Relaxed point defects in PtMgZnO4 (Imma)

Each is one defect in a periodic cell, named by the atoms that it adds and removes. Nearby atoms may have rearranged, and its site needn't be the most stable one. Unless it was free, the lattice is the bulk crystal's, which may come from another functional.

One interstitial Pt atom (Mg12O48Pt13Zn12, charge +4), loosely relaxed in r2SCAN:
85
Lattice="5.9125 0 -8.488 5.9125 0 8.488 2.9562 -9.1886 4.244" pbc="T T T"
O 5.941 -0.149 -6.459
Mg 7.389 -1.553 -6.365
O 4.309 -1.524 -4.264
O 7.521 -1.535 -4.276
Pt 8.859 -6.146 -4.166
Pt 8.858 -3.055 -4.165
Pt 8.866 0 -4.243
O 7.551 -4.601 -4.069
Zn 5.946 -1.515 -2.994
O 8.855 -6.016 -2.166
O 8.853 -3.181 -2.165
Mg 10.345 -4.599 -2.117
O 5.898 -6.006 -2.026
Mg 7.414 -4.6 -2.045
O 5.897 -3.194 -2.026
Zn 8.889 -7.689 -1.223
Zn 2.922 -1.514 -1.25
Zn 8.892 -1.507 -1.222
O 10.527 -4.6 -0.119
O 7.23 -7.651 0.032
O 10.489 -7.656 0.046
Pt 5.866 -6.155 -0.043
O 4.523 -4.601 0
Pt 5.868 -3.048 -0.045
O 7.234 -1.552 0.033
O 1.349 -1.534 0.034
O 4.558 -1.525 0.02
O 10.493 -1.541 0.046
Pt 5.911 -0.009 0.001
O 7.195 -4.603 0.09
Zn 2.707 -4.605 1.083
Zn 10.076 -4.603 1.734
O 5.89 -9.029 2.024
O 11.852 -9.047 2.03
O 11.736 -6.166 1.998
O 5.992 -6.101 2.018
O 5.998 -3.098 2.018
O 11.74 -3.031 2
O 5.891 -0.172 2.025
Mg 4.389 -7.723 2.119
Mg 7.388 -7.749 2.122
Mg 10.389 -7.726 2.127
Mg 13.302 -7.647 2.123
Pt 7.389 -4.598 2.119
Mg 4.382 -1.467 2.118
Mg 7.389 -1.456 2.122
Mg 10.395 -1.469 2.128
O 8.886 -9.03 2.221
O 3.04 -6.166 2.247
O 8.78 -6.108 2.226
O 8.783 -3.099 2.224
O 3.047 -3.036 2.246
O 8.886 -0.172 2.219
O 2.924 -0.149 2.217
Zn 4.704 -4.589 2.524
Zn 12.09 -4.601 3.147
O 7.584 -4.603 4.149
O 4.288 -7.656 4.202
O 7.544 -7.653 4.213
O 10.222 -7.678 4.226
O 13.434 -7.664 4.212
O 10.251 -4.602 4.231
O 7.542 -1.552 4.212
O 4.284 -1.541 4.202
Pt 8.866 -0.01 4.244
Pt 8.91 -6.16 4.286
Pt 8.91 -3.045 4.287
O 4.255 -4.6 4.374
Zn 5.888 -7.689 5.47
Zn 11.859 -7.685 5.494
Zn 5.887 -1.506 5.47
O 8.879 -6.005 6.268
Mg 7.364 -4.599 6.292
O 8.879 -3.193 6.268
O 5.924 -6.015 6.413
Mg 10.345 -4.599 6.361
O 5.923 -3.181 6.413
Zn 8.833 -7.685 7.238
O 7.225 -4.6 8.318
Pt 5.92 -6.15 8.411
Pt 5.921 -3.051 8.413
O 7.261 -7.664 8.522
O 10.469 -7.677 8.507
Pt 5.914 -0.005 8.489
O 8.841 -9.046 10.705

One interstitial Pt atom (Mg12O48Pt13Zn12, charge +2), loosely relaxed in r2SCAN:
85
Lattice="5.9125 0 -8.488 5.9125 0 8.488 2.9562 -9.1886 4.244" pbc="T T T"
O 5.862 -0.151 -6.458
Mg 7.323 -1.539 -6.348
O 4.302 -1.527 -4.282
O 7.503 -1.521 -4.268
Pt 8.845 -6.144 -4.191
Pt 8.818 -3.049 -4.184
Pt 8.867 -0.005 -4.244
O 7.519 -4.61 -4.119
Zn 5.908 -1.576 -3
O 8.852 -6.013 -2.172
O 8.854 -3.215 -2.172
Mg 7.393 -4.615 -2.056
Mg 10.345 -4.601 -2.115
O 5.914 -3.247 -2.055
O 5.889 -6.02 -2.023
Zn 2.904 -1.487 -1.289
Zn 8.899 -7.687 -1.222
Zn 8.858 -1.561 -1.207
O 10.554 -4.608 -0.091
Pt 5.799 -3 -0.054
O 4.494 -1.456 -0.05
O 10.51 -7.654 0.048
O 7.229 -7.639 0.016
Pt 5.853 -6.134 -0.027
O 4.49 -4.589 -0.01
O 7.215 -1.552 0.03
O 1.349 -1.529 0.034
O 10.491 -1.548 0.027
Pt 5.91 -0.008 -0.003
O 7.123 -4.54 0.085
Zn 2.79 -4.595 1.177
Zn 9.825 -4.807 1.65
O 5.66 -2.715 1.931
O 11.944 -9.111 2.027
O 5.95 -8.995 2.017
O 11.879 -6.24 1.994
O 5.987 -6.139 2.024
O 11.738 -3.001 1.997
O 5.845 -0.072 2.024
Mg 4.463 -7.667 2.146
Mg 7.501 -7.709 2.093
Pt 7.38 -4.606 2.12
Mg 7.276 -1.487 2.145
Mg 10.321 -1.526 2.101
Mg 4.291 -1.372 2.062
O 8.932 -9.123 2.214
Mg 10.485 -7.821 2.178
O 8.782 -3.077 2.218
O 8.828 -0.208 2.222
O 2.833 -0.088 2.218
O 9.123 -6.467 2.307
O 3.032 -6.207 2.25
O 2.902 -2.963 2.255
Zn 4.98 -4.352 2.636
Zn 12.013 -4.613 3.065
O 4.287 -7.653 4.22
O 13.436 -7.674 4.214
O 7.565 -7.646 4.209
O 7.647 -4.667 4.158
O 10.285 -4.609 4.24
O 7.544 -1.562 4.225
O 4.268 -1.547 4.198
Pt 8.865 -0.005 4.241
O 10.283 -7.745 4.288
Pt 8.981 -6.196 4.297
O 4.226 -4.595 4.348
Pt 8.916 -3.069 4.27
Zn 11.873 -7.713 5.529
Zn 5.922 -7.637 5.452
Zn 5.88 -1.51 5.47
O 8.863 -5.954 6.296
Mg 7.385 -4.587 6.305
O 8.887 -3.18 6.263
O 5.924 -5.985 6.423
Mg 10.345 -4.6 6.361
O 5.927 -3.187 6.42
Zn 8.868 -7.623 7.243
Pt 5.961 -6.153 8.435
O 7.262 -4.592 8.372
Pt 5.935 -3.055 8.437
O 7.277 -7.682 8.513
O 10.47 -7.676 8.524
Pt 5.914 -0.009 8.489
Mg 7.457 -7.664 10.595
O 8.921 -9.049 10.706

One interstitial Pt atom (Mg12O48Pt13Zn12, charge +3, atomic moments summing to 0.9 μB), loosely relaxed in r2SCAN:
85
Lattice="5.9125 0 -8.488 5.9125 0 8.488 2.9562 -9.1886 4.244" pbc="T T T"
O 5.933 -0.155 -6.46
Mg 7.389 -1.554 -6.365
O 4.316 -1.51 -4.277
O 7.525 -1.535 -4.283
Pt 8.864 -6.149 -4.19
Pt 8.864 -3.051 -4.19
Pt 8.868 -0.006 -4.243
O 7.561 -4.6 -4.121
Zn 5.923 -1.494 -3.016
O 8.86 -6.017 -2.192
O 8.859 -3.181 -2.192
O 5.887 -6.016 -2.084
Mg 7.397 -4.6 -2.113
Mg 10.345 -4.599 -2.12
O 5.886 -3.183 -2.085
Zn 8.878 -7.686 -1.235
Zn 2.941 -1.495 -1.228
Zn 8.879 -1.512 -1.234
Pt 5.865 -6.15 -0.094
O 7.154 -4.6 -0.129
O 10.517 -4.6 -0.106
Pt 5.865 -3.05 -0.094
O 10.485 -7.66 0.045
O 7.234 -7.645 0.009
O 4.522 -4.6 -0.033
O 7.234 -1.553 0.009
O 1.341 -1.534 0.041
O 4.549 -1.51 0.034
O 10.485 -1.539 0.046
Pt 5.911 -0.007 0
Pt 11.824 -0.004 0.001
Zn 2.751 -4.603 1.09
Zn 10 -4.604 1.725
O 5.904 -9.022 2.027
O 11.846 -9.045 2.027
O 11.737 -6.178 2.014
O 5.98 -6.121 1.957
O 5.981 -3.077 1.956
O 11.738 -3.022 2.014
O 5.905 -0.178 2.027
Mg 4.4 -7.716 2.108
Mg 7.388 -7.711 2.122
Mg 10.378 -7.717 2.137
Mg 13.302 -7.647 2.123
Pt 7.389 -4.6 2.122
Mg 4.4 -1.483 2.107
Mg 7.389 -1.49 2.122
Mg 10.378 -1.484 2.138
O 8.873 -9.021 2.218
O 3.04 -6.179 2.232
O 3.043 -3.024 2.232
O 2.933 -0.154 2.218
O 8.874 -0.178 2.217
O 8.796 -6.124 2.288
O 8.799 -3.078 2.287
Zn 4.78 -4.598 2.526
Zn 12.035 -4.601 3.152
O 4.295 -7.66 4.2
O 10.228 -7.69 4.21
O 13.436 -7.665 4.205
O 7.545 -7.646 4.236
O 7.546 -1.554 4.235
O 4.295 -1.539 4.2
Pt 8.868 -0.004 4.244
Pt 8.912 -6.148 4.337
O 10.257 -4.601 4.273
Pt 8.913 -3.052 4.337
O 4.261 -4.6 4.355
O 7.623 -4.6 4.373
Zn 5.901 -7.686 5.48
Zn 11.834 -7.704 5.472
Zn 5.902 -1.513 5.479
O 8.892 -6.016 6.328
O 8.892 -3.184 6.328
O 5.919 -6.017 6.438
Mg 7.382 -4.6 6.359
Mg 10.346 -4.6 6.365
O 5.919 -3.182 6.438
Zn 8.857 -7.704 7.261
Pt 5.916 -6.146 8.436
O 7.22 -4.6 8.368
Pt 5.916 -3.053 8.437
O 7.254 -7.665 8.528
O 10.462 -7.69 8.522
O 8.846 -9.045 10.706

One interstitial Pt atom (Mg12O48Pt13Zn12, charge +1, atomic moments summing to 0.9 μB), loosely relaxed in r2SCAN:
85
Lattice="5.9125 0 -8.488 5.9125 0 8.488 2.9562 -9.1886 4.244" pbc="T T T"
O 5.864 -0.154 -6.459
Mg 7.322 -1.54 -6.348
O 4.324 -1.495 -4.287
O 7.499 -1.514 -4.271
Pt 8.849 -6.148 -4.19
Pt 8.822 -3.048 -4.183
Pt 8.868 -0.005 -4.243
O 7.521 -4.612 -4.116
Zn 5.902 -1.571 -3.011
O 8.855 -6.017 -2.171
O 8.857 -3.213 -2.17
Mg 10.346 -4.6 -2.118
O 5.915 -3.239 -2.057
O 5.892 -6.022 -2.025
Mg 7.392 -4.614 -2.047
Zn 2.906 -1.486 -1.286
Zn 8.892 -7.694 -1.211
Zn 8.854 -1.558 -1.195
O 10.547 -4.604 -0.091
Pt 5.795 -2.986 -0.053
O 7.259 -7.67 0.023
Pt 5.856 -6.141 -0.03
O 4.483 -4.566 -0.006
O 1.351 -1.525 0.037
O 7.232 -1.533 0.04
O 10.487 -1.543 0.035
O 4.479 -1.434 -0.04
Pt 5.911 -0.005 -0.001
Pt 11.824 -0.007 0.001
O 10.506 -7.662 0.052
O 7.131 -4.512 0.087
Zn 2.796 -4.587 1.161
Zn 9.816 -4.816 1.65
O 5.659 -2.711 1.936
O 11.948 -9.114 2.026
O 5.947 -8.993 2.02
O 11.879 -6.243 1.992
O 5.993 -6.14 2.024
O 11.743 -3.003 1.999
O 5.842 -0.068 2.026
Mg 4.46 -7.666 2.136
Mg 7.502 -7.715 2.092
Pt 7.389 -4.605 2.122
Mg 10.319 -1.531 2.111
Mg 4.291 -1.369 2.063
O 8.936 -9.128 2.217
Mg 10.487 -7.828 2.18
O 3.029 -6.202 2.247
O 8.782 -3.065 2.218
Mg 7.276 -1.482 2.151
O 8.831 -0.206 2.225
O 2.829 -0.086 2.219
O 9.122 -6.481 2.304
O 2.901 -2.96 2.255
Zn 4.978 -4.364 2.617
Zn 11.995 -4.618 3.084
O 4.291 -7.66 4.212
O 7.544 -7.668 4.203
O 13.429 -7.677 4.21
O 7.644 -4.692 4.157
O 10.293 -4.635 4.241
O 4.272 -1.539 4.194
O 7.516 -1.526 4.221
Pt 8.867 -0.005 4.245
O 10.301 -7.766 4.282
Pt 8.982 -6.214 4.292
O 4.233 -4.599 4.342
Pt 8.918 -3.059 4.27
Zn 5.923 -7.641 5.441
Zn 11.872 -7.714 5.529
Zn 5.886 -1.503 5.457
O 8.864 -5.96 6.297
Mg 7.387 -4.586 6.293
O 8.886 -3.177 6.267
O 5.922 -5.987 6.418
Mg 10.346 -4.599 6.362
O 5.925 -3.182 6.417
Zn 8.876 -7.625 7.254
Pt 5.957 -6.156 8.431
O 7.259 -4.59 8.365
Pt 5.931 -3.053 8.436
O 7.281 -7.686 8.517
O 10.452 -7.703 8.531
Mg 7.457 -7.663 10.594
O 8.916 -9.046 10.707

O in place of one Mg atom (Mg11O49Pt12Zn12, charge +2), loosely relaxed in r2SCAN:
84
Lattice="5.9125 0 -8.488 5.9125 0 8.488 2.9562 -9.1886 4.244" pbc="T T T"
O 5.926 -0.143 -6.463
O 4.295 -1.53 -4.274
O 7.554 -1.53 -4.264
O 7.545 -4.591 -4.219
Zn 5.941 -1.584 -3.045
O 8.882 -5.989 -2.218
O 8.883 -3.219 -2.223
Mg 7.397 -4.59 -2.127
O 5.923 -6 -2.025
O 5.919 -3.21 -2.035
Zn 8.555 -7.66 -1.421
Zn 2.96 -1.546 -1.26
Zn 8.869 -1.58 -1.223
O 7.239 -7.66 0.033
Pt 5.9 -6.123 -0.002
O 4.569 -4.594 -0.035
O 7.252 -4.602 -0.03
O 10.51 -4.602 -0.02
Pt 5.917 -3.067 -0.009
O 1.354 -1.528 0.019
O 4.581 -1.53 0.014
O 7.258 -1.53 0.009
O 10.501 -1.541 0.024
Pt 0.009 -0.004 -0.002
O 10.509 -7.661 0.269
Zn 8.896 -4.548 1.199
Zn 2.978 -4.593 1.258
O 10.205 -7.66 1.64
O 11.938 -9.154 1.998
O 5.898 -9.063 2.015
O 5.898 -6.257 2.015
O 11.933 -6.167 1.998
O 5.92 -2.924 2.012
O 11.841 -2.913 2.02
O 5.919 -0.124 1.963
Mg 4.418 -7.66 2.115
Mg 7.384 -7.66 2.104
Mg 1.495 -1.529 2.121
Mg 4.438 -1.539 2.093
Mg 7.398 -1.536 2.109
Mg 10.353 -1.541 2.117
Mg 13.258 -7.659 2.174
O 2.939 -6.259 2.23
O 2.966 -2.924 2.212
O 8.876 -2.921 2.21
O 2.964 -0.115 2.248
O 8.879 -0.132 2.219
O 8.724 -9.163 2.256
O 8.722 -6.156 2.258
Zn 5.915 -4.587 2.983
Zn 11.827 -4.55 3.021
Pt 8.88 -9.18 4.204
O 4.305 -7.66 4.214
O 7.525 -7.66 4.191
O 13.442 -7.661 4.248
Pt 2.964 -6.129 4.243
Pt 8.881 -6.139 4.206
Pt 2.976 -3.072 4.236
Pt 8.872 -3.064 4.235
O 4.323 -1.533 4.186
O 7.526 -1.537 4.208
Pt 8.856 -0.008 4.242
O 10.161 -7.66 4.308
O 4.31 -4.603 4.263
O 7.536 -4.602 4.258
O 10.215 -4.601 4.253
Pt 3.013 -0.028 4.269
Zn 5.918 -7.66 5.48
Zn 11.78 -7.661 5.481
Zn 5.936 -1.538 5.503
O 8.876 -6.009 6.208
Mg 7.393 -4.593 6.336
O 8.875 -3.209 6.256
Mg 4.451 -4.602 6.365
Mg 10.354 -4.596 6.354
O 5.921 -6.016 6.492
O 5.922 -3.207 6.456
Zn 8.866 -7.662 7.224
O 7.278 -4.599 8.43
O 7.291 -7.66 8.539
O 10.47 -7.66 8.503
Pt 5.968 -6.106 8.513
Pt 5.933 -3.059 8.481
O 8.853 -9.06 10.718

O in place of one Mg atom (Mg11O49Pt12Zn12, charge -2), loosely relaxed in r2SCAN:
84
Lattice="5.9125 0 -8.488 5.9125 0 8.488 2.9562 -9.1886 4.244" pbc="T T T"
O 5.905 -0.149 -6.48
O 4.291 -1.515 -4.262
O 7.584 -1.537 -4.254
O 7.526 -4.596 -4.203
Zn 5.983 -1.505 -2.983
O 8.862 -5.985 -2.235
O 8.891 -3.24 -2.187
Mg 4.446 -4.59 -2.112
Mg 7.392 -4.599 -2.109
O 5.92 -5.998 -2.009
O 5.93 -3.207 -2.027
Zn 8.511 -7.662 -1.403
Zn 3.031 -1.508 -1.243
Zn 8.845 -1.546 -1.249
O 10.76 -7.663 -0.298
O 7.111 -7.659 0.037
Pt 5.859 -6.119 0.026
O 4.551 -4.557 -0.017
O 7.248 -4.615 -0.02
O 10.535 -4.594 -0.008
Pt 5.924 -3.066 0.009
O 1.362 -1.513 0.034
O 7.27 -1.541 0.049
O 10.484 -1.536 0.04
Pt 5.918 0 0.034
O 4.571 -1.556 0.067
O 9.479 -7.676 0.283
Zn 2.966 -4.598 1.285
Zn 8.937 -4.622 1.262
O 11.948 -9.151 2.006
O 5.884 -9.041 2.042
O 5.883 -6.277 2.042
O 11.941 -6.174 2.008
O 5.931 -2.947 2.036
Mg 4.428 -7.66 2.145
Mg 7.507 -7.659 2.1
O 11.846 -2.892 2.058
Mg 1.508 -1.506 2.142
Mg 4.469 -1.541 2.147
Mg 7.402 -1.54 2.134
Mg 10.349 -1.532 2.136
O 5.946 -0.153 2.099
Mg 13.222 -7.66 2.173
O 2.965 -6.276 2.221
O 2.976 -2.929 2.246
O 8.886 -2.921 2.219
O 3.011 -0.158 2.198
O 8.876 -0.132 2.235
O 8.734 -9.173 2.318
O 8.732 -6.145 2.316
Zn 5.989 -4.622 3.001
Zn 11.801 -4.587 2.993
O 4.302 -7.659 4.231
O 7.528 -7.659 4.244
O 13.431 -7.659 4.249
Pt 2.957 -6.127 4.241
O 4.355 -1.608 4.244
O 7.508 -1.573 4.229
O 10.171 -7.659 4.313
Pt 8.874 -6.129 4.277
O 4.322 -4.62 4.278
O 7.527 -4.574 4.312
O 10.227 -4.589 4.293
Pt 2.981 -3.091 4.266
Pt 8.88 -3.066 4.253
Pt 3.061 -0.025 4.262
Pt 8.815 -0.01 4.27
Zn 5.928 -7.66 5.516
Zn 11.736 -7.66 5.478
Zn 5.918 -1.536 5.53
O 8.903 -5.978 6.341
O 8.887 -3.183 6.281
O 5.967 -5.975 6.445
Mg 4.465 -4.627 6.386
Mg 7.426 -4.591 6.392
O 5.932 -3.204 6.492
Zn 8.881 -7.659 7.243
Pt 6.012 -6.105 8.509
O 7.312 -4.528 8.49
Pt 5.938 -3.048 8.514
Pt 5.913 -0.001 8.486
O 7.34 -7.658 8.552
O 10.438 -7.659 8.551
O 8.88 -9.045 10.708

O in place of one Mg atom (Mg11O49Pt12Zn12, charge +1, atomic moments summing to 2.7 μB), loosely relaxed in r2SCAN:
84
Lattice="5.9125 0 -8.488 5.9125 0 8.488 2.9562 -9.1886 4.244" pbc="T T T"
Pt 5.919 -0.004 -8.476
O 5.918 -0.138 -6.457
O 4.281 -1.516 -4.259
Pt 8.875 -6.128 -4.232
O 7.542 -4.594 -4.2
O 7.584 -1.527 -4.242
Zn 5.958 -1.56 -3.046
O 8.874 -5.994 -2.213
O 8.893 -3.233 -2.188
Mg 4.451 -4.579 -2.12
Mg 7.397 -4.601 -2.107
O 5.904 -5.997 -2.01
O 5.932 -3.197 -2.028
Zn 8.535 -7.661 -1.365
Zn 8.881 -1.571 -1.221
Zn 2.979 -1.538 -1.23
O 10.738 -7.661 -0.221
O 7.115 -7.66 0.043
Pt 5.854 -6.118 0.018
O 4.554 -4.553 -0.026
O 7.238 -4.615 -0.016
O 10.542 -4.605 0.002
Pt 5.925 -3.057 0.002
O 1.362 -1.519 0.046
O 4.589 -1.529 0.048
O 7.279 -1.528 0.027
O 10.497 -1.537 0.044
Pt 5.937 -0.001 -0.01
O 9.498 -7.663 0.406
Zn 8.915 -4.571 1.197
Zn 2.986 -4.582 1.284
O 5.894 -9.063 2.042
O 11.943 -9.145 2.002
O 5.893 -6.258 2.04
O 11.943 -6.174 2.001
O 5.929 -2.938 2.028
O 5.935 -0.131 1.987
Mg 4.421 -7.66 2.143
Mg 7.398 -7.66 2.103
O 11.849 -2.897 2.055
Mg 4.46 -1.556 2.131
Mg 7.407 -1.554 2.124
Mg 1.507 -1.511 2.147
Mg 10.354 -1.53 2.137
Mg 13.262 -7.662 2.189
O 2.949 -6.259 2.239
O 2.976 -2.923 2.249
O 8.889 -2.934 2.216
O 8.86 -0.135 2.235
O 8.708 -9.181 2.312
O 8.708 -6.137 2.313
O 3.02 -0.138 2.254
Zn 5.934 -4.596 3.015
Zn 11.839 -4.557 3.023
O 4.307 -7.66 4.235
O 7.542 -7.659 4.217
Pt 8.893 -6.129 4.235
Pt 8.881 -3.076 4.246
O 4.349 -1.579 4.239
O 7.511 -1.579 4.219
O 10.171 -7.66 4.314
O 13.436 -7.66 4.257
O 4.317 -4.612 4.29
O 7.544 -4.603 4.292
O 10.237 -4.603 4.271
Pt 2.985 -3.082 4.27
Pt 3.061 -0.034 4.285
Pt 8.81 -0.013 4.263
Zn 5.915 -7.661 5.515
Zn 11.786 -7.661 5.495
Zn 5.943 -1.55 5.53
O 8.892 -6.003 6.232
O 8.885 -3.195 6.272
Mg 4.463 -4.621 6.392
Mg 7.416 -4.577 6.375
O 5.975 -5.996 6.499
O 5.932 -3.209 6.493
Zn 8.873 -7.662 7.234
O 10.43 -7.66 8.535
Pt 6.018 -6.1 8.528
O 7.304 -4.553 8.483
Pt 5.941 -3.047 8.514
O 7.343 -7.661 8.563
O 8.864 -9.06 10.726

O in place of one Mg atom (Mg11O49Pt12Zn12, charge -1, atomic moments summing to 0.9 μB), loosely relaxed in r2SCAN:
84
Lattice="5.9125 0 -8.488 5.9125 0 8.488 2.9562 -9.1886 4.244" pbc="T T T"
O 5.909 -0.143 -6.467
O 4.288 -1.514 -4.261
O 7.581 -1.538 -4.251
O 7.532 -4.595 -4.2
Zn 5.979 -1.528 -3.01
O 8.864 -5.99 -2.221
O 8.893 -3.243 -2.187
Mg 4.446 -4.584 -2.114
Mg 7.394 -4.6 -2.11
O 5.909 -5.998 -2.011
O 5.93 -3.204 -2.026
Zn 8.529 -7.661 -1.38
Zn 8.868 -1.555 -1.252
Zn 3.005 -1.52 -1.24
O 10.748 -7.661 -0.24
O 7.11 -7.659 0.036
Pt 5.854 -6.117 0.022
O 4.55 -4.556 -0.018
O 7.245 -4.617 -0.017
O 10.539 -4.594 -0.005
Pt 5.927 -3.064 0.006
O 1.37 -1.514 0.038
O 7.276 -1.538 0.04
O 10.487 -1.537 0.044
Pt 0.006 -0.008 0.002
O 4.589 -1.535 0.055
O 9.472 -7.668 0.349
Zn 8.935 -4.603 1.236
Zn 2.963 -4.598 1.294
O 11.923 -9.143 2.017
O 5.891 -9.048 2.04
O 5.89 -6.271 2.04
O 11.923 -6.178 2.018
O 5.93 -2.941 2.034
O 5.94 -0.143 2.045
Mg 4.424 -7.66 2.145
Mg 7.464 -7.658 2.096
O 11.849 -2.889 2.056
Mg 1.51 -1.505 2.144
Mg 4.463 -1.544 2.142
Mg 7.403 -1.547 2.13
Mg 10.351 -1.532 2.134
Mg 13.22 -7.66 2.18
O 2.963 -6.275 2.23
O 2.977 -2.927 2.248
O 8.887 -2.927 2.218
O 3.013 -0.15 2.211
O 8.866 -0.133 2.233
O 8.723 -9.181 2.311
O 8.724 -6.138 2.311
Zn 5.96 -4.611 3.005
Zn 11.824 -4.577 2.992
Pt 8.896 -9.18 4.249
O 4.304 -7.66 4.233
O 7.539 -7.66 4.229
Pt 2.962 -6.126 4.248
O 4.356 -1.595 4.245
O 7.506 -1.575 4.226
O 10.173 -7.659 4.316
O 13.44 -7.661 4.256
Pt 8.894 -6.138 4.251
O 4.324 -4.617 4.282
O 7.545 -4.595 4.299
O 10.231 -4.593 4.284
Pt 2.985 -3.087 4.271
Pt 8.882 -3.066 4.251
Pt 3.057 -0.036 4.274
Pt 8.811 -0.014 4.266
Zn 5.919 -7.661 5.519
Zn 11.778 -7.66 5.485
Zn 5.919 -1.536 5.539
O 8.896 -5.989 6.292
O 8.886 -3.19 6.278
Mg 4.466 -4.627 6.389
Mg 7.419 -4.588 6.386
O 5.969 -5.983 6.455
O 5.933 -3.207 6.492
Zn 8.868 -7.661 7.241
O 10.431 -7.66 8.539
Pt 6.014 -6.099 8.517
O 7.311 -4.537 8.49
Pt 5.942 -3.04 8.513
O 7.335 -7.661 8.554
O 8.876 -9.046 10.717

O in place of one Zn atom (Mg12O49Pt12Zn11, charge -2), loosely relaxed in r2SCAN:
84
Lattice="5.9125 0 -8.488 5.9125 0 8.488 2.9562 -9.1886 4.244" pbc="T T T"
O 5.867 -0.22 -6.571
Mg 7.353 -1.541 -6.359
O 7.512 -4.545 -4.268
O 4.276 -1.557 -4.26
O 7.527 -1.522 -4.253
Zn 5.887 -1.514 -3.024
O 8.886 -5.726 -2.415
Zn 7.119 -7.756 -2.238
O 8.874 -3.159 -2.24
Mg 7.337 -4.496 -2.139
O 5.87 -3.186 -2.051
O 6.029 -6.03 -1.989
O 8.954 -6.989 -1.71
Zn 2.965 -1.58 -1.245
Zn 8.845 -1.516 -1.214
O 4.552 -4.582 -0.059
Pt 5.895 -6.142 0.024
Pt 11.844 -6.133 0.034
O 7.249 -4.602 -0.034
O 10.483 -4.604 -0.031
Pt 5.899 -3.067 -0.009
O 1.343 -1.558 0.005
O 4.549 -1.561 0.021
O 7.26 -1.558 0.026
O 10.48 -1.564 -0.001
O 7.145 -7.704 0.077
O 10.593 -7.69 0.099
Zn 2.961 -4.576 1.198
Zn 8.861 -4.628 1.223
O 11.817 -2.972 2.023
O 5.905 -2.917 2.004
O 5.906 -0.151 2.011
O 5.876 -9.085 2.077
O 11.855 -9.057 2.074
Mg 4.435 -7.674 2.113
Mg 7.37 -7.676 2.133
Mg 10.351 -7.67 2.138
Mg 13.302 -7.668 2.124
O 2.953 -6.276 2.115
O 5.879 -6.268 2.059
O 11.848 -6.278 2.058
Mg 10.339 -1.584 2.118
Mg 4.412 -1.49 2.091
Mg 7.404 -1.503 2.098
O 8.862 -9.062 2.196
O 8.859 -6.278 2.193
O 8.853 -2.956 2.2
O 2.947 -2.915 2.19
O 2.898 -0.129 2.275
O 8.913 -0.145 2.278
Zn 5.956 -4.583 2.975
Zn 11.785 -4.624 3.009
Pt 2.957 -6.066 4.119
Pt 8.861 -9.177 4.222
O 7.553 -7.673 4.176
O 10.163 -7.675 4.175
O 4.257 -7.641 4.175
O 13.483 -7.637 4.197
Pt 8.864 -6.171 4.221
O 4.318 -4.542 4.198
Pt 8.858 -3.1 4.238
Pt 2.963 -3.04 4.208
O 4.339 -1.568 4.184
O 7.493 -1.599 4.19
O 7.507 -4.602 4.269
O 10.223 -4.604 4.273
Pt 2.996 -0.01 4.294
Pt 8.823 -0.035 4.29
Zn 5.924 -1.531 5.451
Zn 4.888 -7.685 6.121
O 8.872 -6.016 6.256
Mg 7.391 -4.66 6.347
Mg 10.372 -4.679 6.337
Mg 4.501 -4.48 6.342
O 8.874 -3.245 6.26
O 5.841 -5.99 6.498
O 5.967 -3.178 6.454
Zn 8.877 -7.678 7.194
O 7.277 -4.578 8.437
Pt 5.908 -0.022 8.423
O 7.29 -7.66 8.534
O 10.452 -7.672 8.532
Pt 5.922 -3.079 8.483
O 8.868 -9.045 10.624

O in place of one Zn atom (Mg12O49Pt12Zn11, charge +1, atomic moments summing to 0.9 μB), loosely relaxed in r2SCAN:
84
Lattice="5.9125 0 -8.488 5.9125 0 8.488 2.9562 -9.1886 4.244" pbc="T T T"
O 5.916 -0.144 -6.492
O 4.28 -1.523 -4.288
O 7.539 -1.524 -4.27
O 7.516 -4.594 -4.227
Zn 5.896 -1.511 -3.021
O 8.859 -5.928 -2.323
O 8.868 -3.234 -2.21
Mg 7.339 -4.585 -2.124
O 5.881 -5.989 -2.012
O 5.898 -3.179 -2.038
O 8.843 -8.208 -1.53
Zn 2.966 -1.536 -1.252
Zn 8.853 -1.552 -1.246
Pt 5.876 -6.126 0.009
O 4.546 -4.563 -0.04
O 7.233 -4.605 -0.038
O 10.501 -4.605 -0.015
Pt 5.903 -3.06 -0.005
O 1.345 -1.524 0.039
O 4.568 -1.52 0.031
O 7.254 -1.527 0.025
O 10.476 -1.527 0.034
O 7.135 -7.642 0.072
O 10.591 -7.648 0.072
Zn 2.976 -4.603 1.235
Zn 8.845 -4.626 1.212
O 5.89 -9.056 2.036
O 11.84 -9.067 2.039
O 5.895 -6.243 2.029
O 11.834 -6.244 2.035
O 5.91 -2.92 2.016
O 11.827 -2.888 2.037
O 5.912 -0.126 2.02
Mg 7.381 -7.66 2.114
Mg 10.347 -7.662 2.118
Mg 13.301 -7.652 2.126
Mg 4.433 -7.65 2.122
Mg 1.553 -1.61 2.128
Mg 10.268 -1.615 2.116
Mg 4.449 -1.53 2.134
Mg 7.38 -1.532 2.122
O 8.866 -9.053 2.223
O 2.956 -6.259 2.224
O 8.866 -6.264 2.23
O 2.994 -2.951 2.233
O 8.83 -2.965 2.205
O 2.944 -0.142 2.233
O 8.883 -0.146 2.221
Zn 5.916 -4.574 2.989
Zn 11.812 -4.575 2.999
Pt 8.868 -9.179 4.242
O 7.519 -7.655 4.225
O 10.214 -7.653 4.223
O 4.298 -7.648 4.206
O 13.438 -7.649 4.206
Pt 2.954 -6.118 4.239
Pt 8.866 -6.129 4.243
Pt 8.856 -3.074 4.239
O 4.31 -1.555 4.223
O 7.508 -1.556 4.205
O 4.31 -4.597 4.272
O 7.519 -4.604 4.277
O 10.21 -4.598 4.269
Pt 2.964 -3.074 4.255
Zn 5.896 -7.658 5.515
Zn 11.845 -7.655 5.52
Zn 5.924 -1.547 5.477
O 8.863 -5.99 6.26
O 8.862 -3.189 6.262
Mg 4.473 -4.594 6.381
Mg 7.401 -4.584 6.378
Mg 10.333 -4.577 6.365
O 5.936 -5.998 6.488
O 5.921 -3.197 6.474
Zn 8.868 -7.651 7.235
Pt 5.936 -9.18 8.505
Pt 11.797 -9.182 8.499
O 7.29 -7.658 8.533
O 10.442 -7.658 8.532
Pt 5.942 -6.135 8.505
O 7.271 -4.567 8.469
Pt 5.916 -3.059 8.492
O 8.865 -9.058 10.71
Pt 8.867 -9.184 12.712
